Relaxed structures: amorphous SiO2/HfO2 with an oxide layer of 75% Te and 25% Al

Each slab has the added oxide between SiO2 below and HfO2 above. Learned potentials melted, quenched and relaxed it. DFT then relaxed only its middle, for up to 12 steps.

A slab (Al2Hf24O111Si24Te6), relaxed in r2SCAN:
167
Lattice="10.5 0 0 0 10.5 0 0 0 30" pbc="T T F"
O 9.98 6.447 5.323
O 8.835 9.25 5.343
O 1.002 4.284 5.669
O 8.344 1.584 5.75
Si 9.176 7.733 5.961
O 4.013 0.08 6.124
O 3.7 4.014 6.086
O 8.813 4.104 6.064
O 5.351 8.254 6.117
O 2.123 1.965 6.19
Si 10.143 5.045 6.163
O 7.734 7.048 6.153
Si 8.335 0.041 6.272
O 6.27 3.27 6.335
Si 2.203 3.553 6.495
O 1.362 9.98 6.548
Si 7.845 2.907 6.585
O 6.756 10.362 6.612
O 5.545 5.747 6.705
Si 5.262 9.753 6.741
Si 2.582 0.539 6.777
Si 6.294 7.138 6.834
Si 5.084 4.227 6.903
O 10.095 8.07 7.258
O 9.394 0.018 7.527
Si 0.196 9.522 7.613
O 10.331 5.324 7.766
O 1.98 3.914 8.083
O 7.871 2.614 8.2
O 4.989 9.603 8.328
O 2.798 0.661 8.376
O 6.611 7.559 8.382
O 4.756 4.007 8.472
Si 0.583 4.335 8.812
O 10.26 2.956 8.985
O 0.914 9.46 9.062
Si 5.867 8.633 9.301
Si 8.765 2.733 9.529
Si 2.068 10.47 9.69
Si 4.349 4.186 9.995
O 6.863 9.512 10.23
O 0.759 4.94 10.26
O 4.914 7.791 10.286
O 8.688 1.425 10.463
O 8.387 4.005 10.496
O 3.451 5.465 10.468
O 3.125 9.573 10.511
O 3.659 2.866 10.646
O 1.441 0.935 10.831
O 5.732 4.396 10.816
O 5.517 1.102 11.073
O 0.429 7.218 11.296
Si 4.064 8.626 11.39
Si 6.344 10.292 11.562
Si 0.532 5.648 11.668
Si 4.338 1.936 11.802
Si 3.293 5.938 12.023
Si 8.794 1.276 12.086
Si 8.46 4.172 12.113
O 3.249 7.532 12.239
Te 10.248 8.678 12.347
O 5.176 9.406 12.29
Si 5.666 4.38 12.431
O 7.596 0.243 12.484
Si 1.48 0.758 12.536
O 9.75 5.078 12.466
O 10.217 0.79 12.583
O 3.21 1.119 12.591
O 1.865 5.363 12.566
O 8.267 8.006 12.708
O 8.529 2.714 12.777
O 7.159 4.842 12.847
O 5.161 2.899 12.879
O 4.504 5.385 12.953
O 1.483 9.641 12.96
O 10.395 7.622 13.917
O 1.348 1.775 13.971
Te 8.155 7.244 14.433
O 6.23 7.778 14.355
Te 2.694 2.608 15.026
Te 1.401 6.717 15.374
O 8.584 8.663 15.561
O 1.605 3.946 15.711
O 10.345 5.835 15.991
Te 5.283 8.171 15.959
O 0.916 8.335 16.291
Te 0.837 10.215 16.304
O 2.625 1.479 16.519
O 6.309 9.593 16.577
Al 0.18 4.215 16.763
O 2.553 6.404 16.84
O 6.199 6.812 16.828
O 9.713 2.806 16.9
O 9.615 10.463 17.05
Al 8.04 9.422 17.087
O 1.544 10.206 18.054
O 7.689 0.226 18.42
O 0.438 4.956 18.365
O 8.196 8.191 18.437
Hf 9.393 1.67 18.49
O 4.475 0.182 18.611
O 4.418 2.688 18.614
O 4.464 5.454 18.636
O 4.406 7.975 18.579
O 7.651 2.747 18.66
O 7.914 5.569 18.663
Hf 2.773 1.383 18.812
O 0.927 2.283 18.784
Hf 2.783 6.671 18.831
O 0.898 7.638 18.846
Hf 6.121 6.586 18.904
Hf 6.069 1.412 19.056
Hf 9.655 6.564 19.05
O 9.79 10.428 19.919
Hf 0.846 3.858 20.11
Hf 4.353 4.056 20.123
O 2.493 5.14 20.142
Hf 0.94 9.242 20.099
Hf 4.419 9.313 20.124
Hf 7.988 9.384 20.136
Hf 7.87 4.106 20.166
O 2.593 10.453 20.299
O 6.129 5.17 20.426
O 9.535 2.671 20.46
O 9.676 5.215 20.518
O 6.245 7.935 20.477
O 6.206 10.465 20.471
O 2.696 2.654 20.562
O 6.077 2.666 20.641
O 2.751 7.929 20.575
O 9.571 7.941 20.624
O 0.893 3.809 22.239
O 4.391 3.807 22.242
O 7.896 3.812 22.244
O 4.407 9.061 22.25
O 0.897 9.058 22.251
O 7.902 9.063 22.254
O 0.898 1.284 22.433
O 4.397 1.285 22.439
O 7.898 1.288 22.446
O 0.898 6.537 22.437
O 4.397 6.538 22.437
O 7.897 6.539 22.444
Hf 2.647 2.403 22.724
Hf 6.147 2.403 22.73
Hf 9.649 2.404 22.727
Hf 2.648 7.654 22.732
Hf 6.149 7.655 22.736
Hf 9.649 7.657 22.737
Hf 0.895 5.067 23.822
Hf 4.394 5.068 23.823
Hf 7.896 5.068 23.828
Hf 0.9 10.321 23.829
Hf 4.399 10.319 23.831
Hf 7.899 10.321 23.835
O 2.644 3.778 24.192
O 6.145 3.778 24.197
O 9.646 3.779 24.196
O 2.651 9.029 24.201
O 6.149 9.031 24.206
O 9.649 9.03 24.209
O 2.646 0.971 24.255
O 6.146 0.971 24.259
O 9.653 0.972 24.256
O 2.646 6.217 24.253
O 6.143 6.217 24.259
O 9.648 6.218 24.257

A slab (Al2Hf24O111Si24Te6), relaxed in r2SCAN:
167
Lattice="10.5 0 0 0 10.5 0 0 0 30" pbc="T T F"
O 6.786 10.088 5.399
O 1.712 0.873 5.527
O 9.535 0.22 5.604
O 4.285 0.281 5.592
O 4.627 8.132 5.658
O 4.343 5.45 5.905
O 7.779 2.079 5.958
O 3.583 2.873 5.95
O 2.183 6.984 5.973
Si 5.308 9.598 6.009
Si 8.001 0.454 6.136
Si 3.167 1.306 6.159
Si 0.483 0.132 6.338
O 9.868 6.897 6.283
Si 3.774 6.914 6.369
O 8.024 4.979 6.549
O 0.832 9.074 6.612
Si 4.42 4.039 6.733
Si 0.841 7.464 6.761
Si 7.532 3.424 6.882
O 5.934 3.531 6.94
Si 8.569 6.41 7.172
O 7.524 7.674 7.414
O 5.565 9.463 7.606
O 7.997 10.326 7.666
O 0.487 0.898 7.785
O 3.092 1.121 7.764
O 3.866 6.94 8.014
O 8.294 2.97 8.233
O 3.903 4.361 8.247
Si 7.041 9.083 8.168
O 1.005 6.893 8.285
Si 1.804 0.98 8.73
O 9.058 6.115 8.682
Si 3.947 5.738 9.12
Si 0.015 6.198 9.421
O 2.149 10.204 9.644
O 1.567 2.279 9.707
Si 7.847 2.487 9.688
O 6.819 8.729 9.693
O 6.288 2.934 9.797
O 0.502 4.692 9.899
O 5.383 5.735 9.908
O 5.337 0.252 9.993
O 8.029 0.923 9.976
Te 4.758 1.947 10.26
O 2.867 6.085 10.293
Si 1.176 3.473 10.734
O 8.717 3.25 10.799
O 10.434 7.087 10.761
O 9.482 9.511 10.916
Si 5.826 9.048 10.983
O 4.131 8.919 11.074
Si 2.723 9.722 11.093
Si 8.283 0.023 11.306
Si 5.819 6.02 11.479
O 2.493 3.97 11.566
Si 10.432 8.43 11.686
Si 2.967 5.52 11.833
O 6.045 7.583 11.751
O 1.495 8.93 11.774
O 3.012 0.619 11.92
O 6.9 9.936 11.903
O 7.065 5.172 12.034
O 5.178 2.059 12.126
O 0.361 2.88 12.069
Si 9.233 2.64 12.198
O 4.487 5.529 12.337
O 8.86 1.089 12.395
O 2.051 6.274 12.941
Si 4.086 1.212 13.019
O 9.819 8.279 13.153
O 8.681 3.424 13.465
O 4.794 0.022 13.797
O 3.308 2.271 13.915
Te 7.354 4.676 14.019
O 8.714 5.892 14.186
O 0.169 1.213 14.455
Hf 1.526 2.693 14.493
Si 1.787 6.134 14.561
Al 9.41 7.41 14.592
O 1.351 4.604 14.772
O 0.577 7.095 15.196
Te 4.938 9.322 15.364
O 2.95 6.728 15.514
Te 9.726 0.215 15.732
O 3.078 9.436 15.739
O 7.723 3.54 15.768
O 8.555 8.202 15.901
O 1.965 2.18 16.288
O 4.936 0.435 16.435
O 6.956 5.937 16.455
O 0.683 9.803 16.487
Hf 1.863 7.962 16.724
O 9.609 1.524 17.091
Hf 2.802 0.658 17.235
O 5.706 8.681 17.185
Te 6.935 4.249 17.345
Hf 7.529 7.609 17.498
O 1.759 6.757 18.236
O 2.64 9.327 18.248
O 8.584 4.211 18.325
Hf 5.851 0.029 18.351
Te 0.132 2.606 18.362
O 6.966 1.635 18.531
O 4.092 1.389 18.568
O 1.479 1.323 18.745
O 9.099 7.297 18.743
O 7.579 9.402 18.651
O 6.83 5.928 19.049
O 4.031 5.326 19.381
O 9.566 2.078 19.767
O 0.249 5.073 19.929
Hf 2.147 5.719 19.899
O 0.111 9.435 19.939
Hf 8.881 5.645 19.98
Hf 1.972 9.285 20.107
Hf 8.762 9.032 20.234
O 5.19 10.118 20.179
Hf 7.616 2.171 20.28
Hf 3.732 2.184 20.436
O 5.495 3.092 20.459
Hf 5.58 5.379 20.517
O 2.571 3.722 20.857
O 7.759 4.129 20.95
O 2.362 7.457 20.914
O 7.807 0.271 20.987
O 2.696 0.388 21.003
O 5.398 7.269 21.033
O 8.13 7.315 21.038
Al 5.282 8.898 21.341
O 3.947 2.09 22.594
O 9.198 2.086 22.591
O 3.948 5.588 22.593
O 9.197 5.584 22.591
O 3.947 9.086 22.593
O 9.197 9.084 22.592
O 1.419 2.086 22.79
O 6.67 2.085 22.788
O 1.42 5.587 22.788
O 6.668 5.585 22.786
O 1.419 9.087 22.789
O 6.668 9.085 22.787
Hf 2.532 0.337 23.077
Hf 7.782 0.335 23.073
Hf 2.532 3.838 23.077
Hf 7.783 3.835 23.073
Hf 2.533 7.337 23.076
Hf 7.782 7.336 23.074
Hf 5.197 2.085 24.179
Hf 10.445 2.085 24.177
Hf 5.196 5.584 24.177
Hf 10.444 5.584 24.177
Hf 5.196 9.084 24.178
Hf 10.446 9.084 24.178
O 9.147 0.338 24.549
O 9.148 3.837 24.55
O 9.148 7.336 24.549
O 1.09 0.335 24.601
O 3.898 0.338 24.552
O 6.34 0.335 24.6
O 1.089 3.835 24.599
O 3.898 3.842 24.553
O 6.34 3.834 24.599
O 1.09 7.336 24.601
O 3.899 7.338 24.552
O 6.341 7.334 24.597

A slab (Al2Hf24O111Si24Te6), relaxed in r2SCAN:
167
Lattice="10.5 0 0 0 10.5 0 0 0 29" pbc="T T F"
O 10.209 9.089 5.012
O 7.659 10.104 5.002
O 9.969 1.146 5.099
O 5.818 1.536 5.117
O 5.078 9.391 5.077
O 4.571 6.675 5.193
O 2.568 8.235 5.212
O 1.618 2.688 5.362
Si 9.177 10.267 5.532
Si 6.171 0 5.578
O 4.926 4.071 5.564
O 2.42 5.132 5.604
Si 4.148 8.184 5.666
Si 1.2 8.951 5.726
O 1.77 10.483 5.738
O 7.561 3.459 5.752
Si 0.911 1.338 5.868
Si 6.017 2.934 5.956
Si 4.015 5.354 5.981
Si 1.333 4.062 6.197
O 10.188 4.301 6.204
Si 8.727 3.839 6.841
O 0.701 8.116 7.03
O 6.209 0.022 7.208
O 9.097 10.41 7.172
O 4.386 8.223 7.289
O 0.667 1.459 7.468
O 5.759 2.565 7.527
O 4.184 5.686 7.59
O 1.819 3.884 7.719
O 8.077 5.046 7.702
O 8.884 2.545 7.814
Si 9.695 1.157 8.058
Si 5.887 1.155 8.318
Si 4.749 7.035 8.35
O 1.68 6.339 8.645
O 6.361 6.863 8.559
Si 0.97 7.788 8.565
Si 7.246 5.569 9.046
O 2.072 8.919 8.992
O 4.475 0.915 9.074
Si 1.606 4.775 9.056
O 7.074 1.078 9.391
O 10.216 7.875 9.537
O 9.879 0.779 9.651
O 0.181 4.65 9.831
O 4.096 7.418 9.791
O 6.101 4.773 9.919
O 2.768 4.31 10.052
O 8.364 5.709 10.219
Si 2.957 8.467 10.265
Si 4.146 0.762 10.642
Si 6.999 1.317 10.991
Si 9.711 5.275 10.984
O 3.601 9.771 10.952
O 3.085 1.86 11.15
Si 0.18 7.992 11.106
Si 9.814 0.44 11.279
O 7.018 2.878 11.294
O 1.82 7.844 11.255
Si 3.046 3.482 11.406
O 5.541 0.79 11.485
Si 6.08 4.206 11.46
O 10.078 9.355 11.62
O 8.23 0.601 11.697
O 4.544 3.857 11.837
O 10.162 6.634 11.779
O 9.751 4.217 12.221
O 0.265 1.234 12.269
O 1.877 3.839 12.457
O 6.719 4.883 12.779
Si 0.498 4.076 13.304
O 2.08 9.963 13.344
O 3.975 7.939 13.48
Te 3.891 9.801 13.643
Te 7.467 3.397 14.095
Hf 1.145 1.143 14.183
O 3.248 5.421 14.189
O 0.539 5.462 14.209
Te 2.09 6.974 14.217
O 0.241 2.929 14.364
O 3.039 1.687 14.85
O 5.745 3.259 14.916
O 8.215 4.737 15.128
O 0.312 0.067 15.516
O 8.143 1.961 15.465
O 0.51 7.632 15.542
O 3.669 9.673 15.532
Te 4.492 5.679 15.733
Hf 9.545 6.123 15.737
O 3.038 7.032 15.987
Hf 4.491 2.134 16.092
O 8.188 7.398 16.097
O 5.809 0.469 16.154
Te 5.417 9.139 16.387
O 3.724 4.109 16.488
Al 0.38 9.151 16.49
Te 7.931 1.389 17.212
O 6.406 2.512 17.65
O 9.729 5.879 17.679
O 4.632 6.34 17.658
O 9.58 9.105 17.672
O 1.56 9.02 17.827
O 1.161 2.611 17.929
O 6.776 9.047 17.887
O 4.292 9.239 17.929
O 8.901 2.815 18.034
O 3.926 2.075 18.09
O 1.917 5.749 18.152
Hf 8.282 7.586 18.15
Hf 2.631 3.802 18.344
O 7.23 5.686 18.292
Hf 2.876 7.551 18.329
Al 8.177 4.272 18.8
O 9.493 0.577 19.447
Hf 0.071 2.264 19.537
Hf 5.429 2.423 19.477
O 4.331 4.21 19.533
Hf 5.559 5.838 19.493
Hf 0.319 5.874 19.534
Hf 0.241 9.485 19.483
Hf 5.59 9.139 19.587
O 9.619 7.553 19.701
O 9.576 4.271 19.848
O 4.307 7.514 19.823
O 6.197 0.577 19.875
O 1.464 0.584 20.037
O 6.836 3.912 19.976
O 1.648 7.584 19.993
O 6.879 7.616 19.972
O 1.593 4.034 20.067
O 0.373 2.319 21.655
O 5.624 2.321 21.659
O 0.378 5.822 21.658
O 5.627 5.82 21.659
O 0.376 9.324 21.658
O 5.627 9.323 21.66
O 2.902 2.321 21.857
O 8.152 2.32 21.855
O 2.905 5.819 21.856
O 8.155 5.821 21.853
O 2.904 9.321 21.856
O 8.153 9.321 21.862
Hf 1.791 0.57 22.141
Hf 7.041 0.57 22.145
Hf 1.791 4.071 22.142
Hf 7.04 4.07 22.142
Hf 1.793 7.57 22.142
Hf 7.042 7.57 22.144
Hf 4.376 2.32 23.247
Hf 9.628 2.319 23.243
Hf 4.379 5.819 23.245
Hf 9.627 5.819 23.243
Hf 4.378 9.321 23.245
Hf 9.631 9.319 23.246
O 0.426 0.571 23.615
O 5.674 0.572 23.617
O 0.423 4.07 23.613
O 5.674 4.069 23.616
O 0.425 7.572 23.614
O 5.675 7.569 23.616
O 3.233 0.571 23.668
O 8.485 0.572 23.67
O 3.232 4.071 23.671
O 8.483 4.07 23.666
O 3.235 7.571 23.667
O 8.484 7.568 23.67

A slab (Al2Hf24O111Si24Te6), relaxed in r2SCAN:
167
Lattice="10.5 0 0 0 10.5 0 0 0 30" pbc="T T F"
O 7.376 3.233 5.115
O 6.539 0.26 5.523
Si 7.037 1.801 5.9
O 9.09 5.178 6.015
O 6.461 5.6 6.069
Si 7.638 4.477 6.156
O 8.537 1.467 6.428
O 4.227 7.091 6.529
O 10.352 9.984 6.485
O 5.668 2.308 6.64
O 6.605 8.215 6.588
O 0.634 2.072 6.708
O 10.481 7.232 6.743
Si 6.073 9.755 6.74
Si 5.798 6.813 6.898
O 4.453 9.65 6.877
Si 9.944 0.983 7.015
O 2.06 8.692 7.01
O 3.15 3.108 7.105
O 0.946 4.693 7.117
Si 10.15 5.696 7.141
Si 3.575 8.362 7.347
Si 0.469 8.68 7.261
Si 1.544 3.213 7.446
O 7.687 3.846 7.654
Si 4.573 2.698 7.766
O 6.627 10.364 8.156
O 5.784 6.479 8.506
O 9.738 0.863 8.615
O 9.519 5.755 8.634
O 4.537 1.378 8.722
O 5.279 3.87 8.681
O 0.088 8.867 8.842
O 3.736 7.984 8.936
O 1.504 2.949 9.034
Si 6.876 3.673 9.039
Si 5.978 0.838 9.287
O 6.947 2.121 9.568
Si 10.355 10.277 9.62
Si 4.764 6.972 9.672
O 1.263 0.438 10.105
O 7.639 4.622 10.114
Si 8.986 5.569 10.131
Si 1.466 2.042 10.431
O 3.871 5.857 10.441
O 5.711 10.432 10.571
O 9.216 10.07 10.724
O 5.68 7.664 10.807
O 8.589 6.958 10.884
O 10.238 4.99 10.977
O 2.861 2.169 11.259
O 0.282 2.404 11.466
Si 3.531 5.609 12.018
Si 5.83 0.15 12.156
O 1.936 5.849 12.283
Si 8.86 10.263 12.277
O 4.101 4.138 12.406
Si 0.394 5.285 12.439
Si 5.625 7.683 12.423
O 7.381 0.349 12.538
O 5.112 1.559 12.497
Si 3.785 2.538 12.545
Si 8.619 7.271 12.482
O 4.399 6.714 12.881
O 9.022 8.776 12.898
O 5.354 9.245 12.866
O 9.87 0.74 13.001
O 7.058 7.113 13.004
Si 10.358 2.421 13.098
O 9.809 6.343 13.125
O 0.52 3.975 13.331
O 8.771 2.988 13.408
O 3.258 2.276 14.013
O 0.681 1.875 14.474
Te 1.187 10.237 14.555
Te 7.406 2.981 14.683
O 2.085 8.587 15.159
Al 2.173 2.361 15.333
O 10.149 9.829 15.53
O 7.723 1.389 15.568
O 2.117 0.627 15.997
O 1.974 3.968 16.035
O 8.032 4.13 16.006
Te 1.539 7.075 16.192
O 4.63 9.833 16.503
Te 5.837 8.355 16.62
Hf 8.915 0.249 16.762
O 7.331 9.423 16.889
O 3.554 2.26 17.149
Al 8.409 5.435 17.104
O 10.037 6.003 17.11
O 3.217 6.854 17.083
O 9.945 1.782 17.339
O 7.094 6.6 17.296
O 0.826 8.077 17.614
Hf 3.392 0.248 17.736
Te 2.845 3.92 17.691
O 5.431 8.175 18.554
O 1.27 3.45 18.651
O 2.945 9.094 18.781
O 8.477 5.227 18.928
O 9.033 10.497 18.872
O 5.055 0.487 19.04
O 1.701 0.691 19.028
Hf 10.374 6.821 18.961
Te 6.875 1.494 19.174
O 5.081 5.757 19.19
O 1.784 5.98 19.195
Hf 3.499 7.093 19.195
O 8.676 7.848 19.196
Hf 10.482 1.718 19.259
Hf 6.929 6.824 19.379
O 8.514 2.447 19.784
O 6.08 2.988 19.925
O 3.345 3.361 20.17
O 0.291 8.423 20.352
Hf 8.91 9.372 20.521
Hf 1.863 9.774 20.519
Hf 1.686 4.429 20.588
Hf 5.096 9.582 20.587
Hf 8.804 4.252 20.66
Hf 4.945 4.416 20.661
O 6.843 8.415 20.737
O 6.996 0.477 20.819
O 0.088 3.171 20.805
O 10.315 5.69 20.913
O 3.619 8.252 20.877
O 10.47 0.381 21.028
O 6.995 5.493 21.047
O 3.379 5.713 21.132
O 3.502 0.35 21.16
O 1.711 4.52 22.711
O 5.205 4.521 22.71
O 8.708 4.526 22.705
O 1.706 9.771 22.708
O 5.214 9.773 22.706
O 8.704 9.773 22.709
O 1.707 1.796 22.908
O 5.21 1.796 22.902
O 8.708 1.801 22.893
O 1.71 7.046 22.904
O 5.208 7.048 22.9
O 8.707 7.049 22.901
Hf 3.458 0.684 23.191
Hf 6.96 0.681 23.191
Hf 10.455 0.684 23.192
Hf 3.459 5.931 23.196
Hf 6.957 5.933 23.191
Hf 10.458 5.935 23.191
Hf 1.708 3.269 24.295
Hf 5.21 3.266 24.293
Hf 8.708 3.268 24.287
Hf 1.708 8.518 24.291
Hf 5.21 8.518 24.291
Hf 8.707 8.518 24.292
O 3.46 2.118 24.719
O 6.962 2.117 24.716
O 10.453 2.12 24.718
O 3.458 4.559 24.67
O 6.957 4.558 24.661
O 10.456 4.561 24.663
O 3.46 7.37 24.719
O 6.957 7.367 24.718
O 10.458 7.369 24.717
O 3.458 9.811 24.66
O 6.957 9.81 24.667
O 10.453 9.811 24.664

A slab (Al2Hf24O111Si24Te6), relaxed in r2SCAN:
167
Lattice="10.5 0 0 0 10.5 0 0 0 30" pbc="T T F"
O 6.931 1.698 5.345
O 6.355 4.455 5.574
O 7.755 9.486 5.569
O 8.863 3.273 5.694
O 6.727 7.056 5.844
O 9.401 7.14 5.932
Si 7.271 3.165 5.989
Si 6.895 0.259 6.146
O 5.298 10.439 6.149
O 0.881 2.665 6.182
Si 8.002 7.991 6.231
O 4.234 6.1 6.259
Si 5.842 5.8 6.39
O 1.516 6.285 6.398
O 3.029 1.208 6.767
Si 10.006 3.238 6.831
O 3.01 3.944 6.789
Si 10.464 6.344 6.938
Si 2.876 5.554 6.983
Si 2.219 2.569 7.101
O 10.113 4.796 7.277
Si 4.367 0.51 7.352
O 7.133 3.147 7.602
O 7.339 0.576 7.705
O 8.03 8.326 7.815
O 6.109 5.636 7.977
O 9.803 2.257 8.149
O 5.075 1.674 8.255
O 4.183 9.731 8.314
O 10.271 7.116 8.362
Si 6.678 1.872 8.472
O 2.779 5.827 8.582
O 1.797 2.549 8.681
Si 8.895 7.682 9.02
Si 0.416 2.024 9.334
Si 6.283 6.541 9.324
O 5.472 7.943 9.33
O 0.534 0.43 9.626
Si 4.068 8.694 9.628
O 7.856 6.692 9.706
O 7.123 2.158 9.985
Si 2.415 5.906 10.133
O 9.431 8.781 10.078
O 2.951 7.516 10.204
O 0.845 5.479 10.465
O 5.696 5.768 10.549
O 0.212 2.902 10.683
Si 10.44 9.868 10.708
O 8.583 4.305 10.839
O 3.352 4.858 10.984
O 3.803 9.624 10.964
Si 7.419 3.191 11.228
Si 10.243 4.393 11.194
O 1.155 9.101 11.483
Si 4.877 4.93 11.605
O 9.625 0.297 11.716
O 5.917 3.662 11.755
Si 2.665 9.194 12.087
O 8.082 2.309 12.404
O 7.184 10.274 12.445
Si 8.442 0.775 12.695
O 10.307 4.764 12.757
O 4.684 5.709 12.987
O 5.652 8.159 13.023
O 2.624 0.029 13.078
O 3.078 7.954 13.086
Te 9.391 6.538 13.487
Si 4.515 7.191 13.639
Te 5.658 10.121 13.588
O 9.044 0.571 14.171
Te 1.979 1.278 14.329
O 3.49 2.33 14.289
O 8.825 8.313 14.28
O 6.255 1.406 14.55
O 0.586 6.731 14.498
O 8.448 5.625 14.788
O 0.467 9.581 14.863
Si 9.288 9.675 14.992
Al 5.035 2.471 15.236
O 4.518 6.944 15.231
O 6.245 9.458 15.202
Te 1.425 8.076 15.584
O 5.254 4.104 15.663
O 2.412 0.34 15.913
O 8.646 9.97 16.41
Hf 5.676 5.769 16.513
Hf 6.867 0.411 16.568
O 4.744 1.339 16.615
O 7.344 7.202 16.9
O 7.518 2.155 17.038
Te 8.823 6.003 16.953
O 0.316 7.951 17.036
Si 3.525 0.413 17.159
O 7.454 4.743 17.283
O 4.012 9.403 17.361
O 4.943 5.469 18.279
O 2.854 1.23 18.415
O 6.48 10.252 18.438
Hf 7.778 3.079 18.74
O 9.519 4.383 18.791
O 9.085 6.984 18.806
O 2.141 6.918 18.893
O 2.004 9.463 18.916
O 9.28 9.541 18.939
O 9.51 1.972 19.006
Te 3.893 3.182 19.071
O 5.663 7.704 19.079
Hf 3.715 8.32 19.1
O 5.771 2.38 19.184
O 1.906 3.838 19.171
Hf 0.401 8.343 19.212
Hf 7.515 8.516 19.152
Al 0.251 3.244 19.622
O 7.268 4.696 20.105
Hf 5.641 5.966 20.24
Hf 2.211 0.428 20.35
Hf 5.881 0.638 20.297
O 4.11 9.917 20.333
Hf 9.281 0.49 20.388
Hf 2.088 5.581 20.411
Hf 9.102 5.664 20.406
O 4.022 4.565 20.485
O 7.601 1.878 20.749
O 3.763 1.975 20.687
O 0.474 9.826 20.748
O 7.438 9.837 20.695
O 0.658 1.872 20.772
O 0.374 7.072 20.791
O 3.862 7.079 20.824
O 7.484 7.147 20.797
O 0.303 4.565 20.886
O 2.208 0.746 22.468
O 5.711 0.747 22.467
O 9.206 0.741 22.465
O 2.202 5.995 22.465
O 5.709 5.997 22.463
O 9.211 5.99 22.463
O 2.209 3.272 22.656
O 5.708 3.273 22.654
O 9.208 3.266 22.66
O 2.208 8.521 22.657
O 5.708 8.523 22.654
O 9.21 8.518 22.656
Hf 0.459 2.153 22.948
Hf 3.958 2.156 22.949
Hf 7.457 2.154 22.95
Hf 0.458 7.401 22.95
Hf 3.957 7.407 22.946
Hf 7.457 7.405 22.944
Hf 2.208 4.739 24.047
Hf 5.708 4.74 24.045
Hf 9.208 4.738 24.048
Hf 2.208 9.989 24.049
Hf 5.709 9.99 24.048
Hf 9.208 9.987 24.048
O 0.456 0.778 24.42
O 3.958 0.781 24.419
O 7.459 0.78 24.424
O 0.455 6.029 24.424
O 3.956 6.031 24.416
O 7.457 6.032 24.416
O 0.459 3.588 24.474
O 3.959 3.59 24.474
O 7.455 3.591 24.474
O 0.459 8.838 24.476
O 3.959 8.839 24.476
O 7.457 8.839 24.471
